Relaxed surfaces of Zr2S (Pnnm)

Miller indices refer to the conventional cell with roughly a = 12.4 Å, b = 15.4 Å, c = 3.5 Å. A slab's termination, or an adsorbate's site, needn't be the most stable one. Unless it was free, the lattice is the bulk crystal's, which may come from another functional.

A (010) slab (12 S and 24 Zr atoms), relaxed in r2SCAN:
36
Lattice="3.5425 0 0 0 12.3664 0 0 0 31.5894" pbc="T T F"
S 1.771 7.204 7.694
Zr 0 5.382 8.289
Zr 0 8.62 9.009
S 1.771 3.907 9.541
Zr 1.771 6.571 10.369
Zr 0 11.309 10.62
Zr 1.771 1.58 10.784
S 1.771 9.33 10.847
Zr 0 4.199 11.555
Zr 0 8.132 12.403
Zr 0 1.044 13.158
S 1.771 3.03 13.189
Zr 1.771 10.798 13.184
Zr 1.771 5.76 13.651
S 1.771 8.416 14.334
Zr 0 3.684 15.078
S 0 11.4 15.157
Zr 1.771 0.934 15.761
Zr 0 7.117 15.829
S 1.771 5.217 16.432
Zr 1.771 9.867 16.511
S 0 2.233 17.256
Zr 0 11.943 17.939
Zr 0 4.615 18.405
Zr 1.771 7.228 18.432
S 0 9.213 18.4
Zr 1.771 1.948 19.186
Zr 1.771 10.382 20.034
S 0 3.147 20.742
Zr 0 7.763 20.806
Zr 1.771 5.125 20.969
Zr 0 0.388 21.22
S 0 10.09 22.048
Zr 1.771 2.437 22.581
Zr 1.771 11.565 23.301
S 0 1.02 23.895

A (010) slab with H added as an adsorbate (1 H, 24 S and 48 Zr atoms), relaxed in r2SCAN with the first 56 atoms held:
73
Lattice="7.0849 0 0 0 12.3664 0 0 0 31.5894" pbc="T T F"
S 1.771 7.204 6.444
S 5.314 7.204 6.444
Zr 0 5.382 7.039
Zr 3.542 5.382 7.039
Zr 0 8.62 7.759
Zr 3.542 8.62 7.759
S 1.771 3.907 8.291
S 5.314 3.907 8.291
Zr 1.771 6.571 9.119
Zr 5.314 6.571 9.119
Zr 0 11.309 9.37
Zr 3.542 11.309 9.37
Zr 1.771 1.58 9.534
Zr 5.314 1.58 9.534
S 1.771 9.33 9.597
S 5.314 9.33 9.597
Zr 0 4.199 10.305
Zr 3.542 4.199 10.305
Zr 0 8.132 11.153
Zr 3.542 8.132 11.153
Zr 0 1.044 11.908
Zr 3.542 1.044 11.908
S 1.771 3.03 11.939
S 5.314 3.03 11.939
Zr 1.771 10.798 11.934
Zr 5.314 10.798 11.934
Zr 1.771 5.76 12.401
Zr 5.314 5.76 12.401
S 1.771 8.416 13.084
S 5.314 8.416 13.084
Zr 0 3.684 13.828
Zr 3.542 3.684 13.828
S 0 11.4 13.907
S 3.542 11.4 13.907
Zr 1.771 0.934 14.511
Zr 5.314 0.934 14.511
Zr 0 7.117 14.579
Zr 3.542 7.117 14.579
S 1.771 5.217 15.182
S 5.314 5.217 15.182
Zr 1.771 9.867 15.261
Zr 5.314 9.867 15.261
S 0 2.233 16.006
S 3.542 2.233 16.006
Zr 0 11.943 16.689
Zr 3.542 11.943 16.689
Zr 0 4.615 17.155
Zr 3.542 4.615 17.155
Zr 1.771 7.228 17.182
Zr 5.314 7.228 17.182
S 0 9.213 17.15
S 3.542 9.213 17.15
Zr 1.771 1.948 17.936
Zr 5.314 1.948 17.936
Zr 1.771 10.382 18.784
Zr 5.314 10.382 18.784
S 0 3.135 19.495
S 3.542 3.164 19.491
Zr 0 7.742 19.523
Zr 3.542 7.754 19.552
Zr 1.755 5.118 19.762
Zr 5.33 5.118 19.762
Zr 0 0.376 19.96
Zr 3.542 0.38 19.96
H 0 6.009 20.634
S 0 10.071 20.777
S 3.542 10.081 20.792
Zr 1.782 2.414 21.33
Zr 5.303 2.414 21.33
Zr 1.757 11.547 22.044
Zr 5.328 11.547 22.044
S 0 1.012 22.632
S 3.542 0.99 22.641

A (010) slab with H added as an adsorbate (1 H, 24 S and 48 Zr atoms), relaxed in r2SCAN with the first 56 atoms held:
73
Lattice="7.0849 0 0 0 12.3664 0 0 0 31.5894" pbc="T T F"
S 1.771 7.204 6.444
S 5.314 7.204 6.444
Zr 0 5.382 7.039
Zr 3.542 5.382 7.039
Zr 0 8.62 7.759
Zr 3.542 8.62 7.759
S 1.771 3.907 8.291
S 5.314 3.907 8.291
Zr 1.771 6.571 9.119
Zr 5.314 6.571 9.119
Zr 0 11.309 9.37
Zr 3.542 11.309 9.37
Zr 1.771 1.58 9.534
Zr 5.314 1.58 9.534
S 1.771 9.33 9.597
S 5.314 9.33 9.597
Zr 0 4.199 10.305
Zr 3.542 4.199 10.305
Zr 0 8.132 11.153
Zr 3.542 8.132 11.153
Zr 0 1.044 11.908
Zr 3.542 1.044 11.908
S 1.771 3.03 11.939
S 5.314 3.03 11.939
Zr 1.771 10.798 11.934
Zr 5.314 10.798 11.934
Zr 1.771 5.76 12.401
Zr 5.314 5.76 12.401
S 1.771 8.416 13.084
S 5.314 8.416 13.084
Zr 0 3.684 13.828
Zr 3.542 3.684 13.828
S 0 11.4 13.907
S 3.542 11.4 13.907
Zr 1.771 0.934 14.511
Zr 5.314 0.934 14.511
Zr 0 7.117 14.579
Zr 3.542 7.117 14.579
S 1.771 5.217 15.182
S 5.314 5.217 15.182
Zr 1.771 9.867 15.261
Zr 5.314 9.867 15.261
S 0 2.233 16.006
S 3.542 2.233 16.006
Zr 0 11.943 16.689
Zr 3.542 11.943 16.689
Zr 0 4.615 17.155
Zr 3.542 4.615 17.155
Zr 1.771 7.228 17.182
Zr 5.314 7.228 17.182
S 0 9.213 17.15
S 3.542 9.213 17.15
Zr 1.771 1.948 17.936
Zr 5.314 1.948 17.936
Zr 1.771 10.382 18.784
Zr 5.314 10.382 18.784
S 0.007 3.161 19.491
S 3.535 3.161 19.491
Zr 0.052 7.742 19.572
Zr 3.49 7.742 19.572
Zr 5.314 5.138 19.7
Zr 1.771 5.133 19.793
Zr 3.545 0.393 19.966
Zr 7.083 0.393 19.966
H 1.771 7 20.652
S 0.008 10.099 20.795
S 3.534 10.099 20.795
Zr 1.771 2.438 21.338
Zr 5.314 2.454 21.329
Zr 1.771 11.575 22.047
Zr 5.314 11.569 22.045
S 3.548 1.027 22.64
S 7.079 1.027 22.64
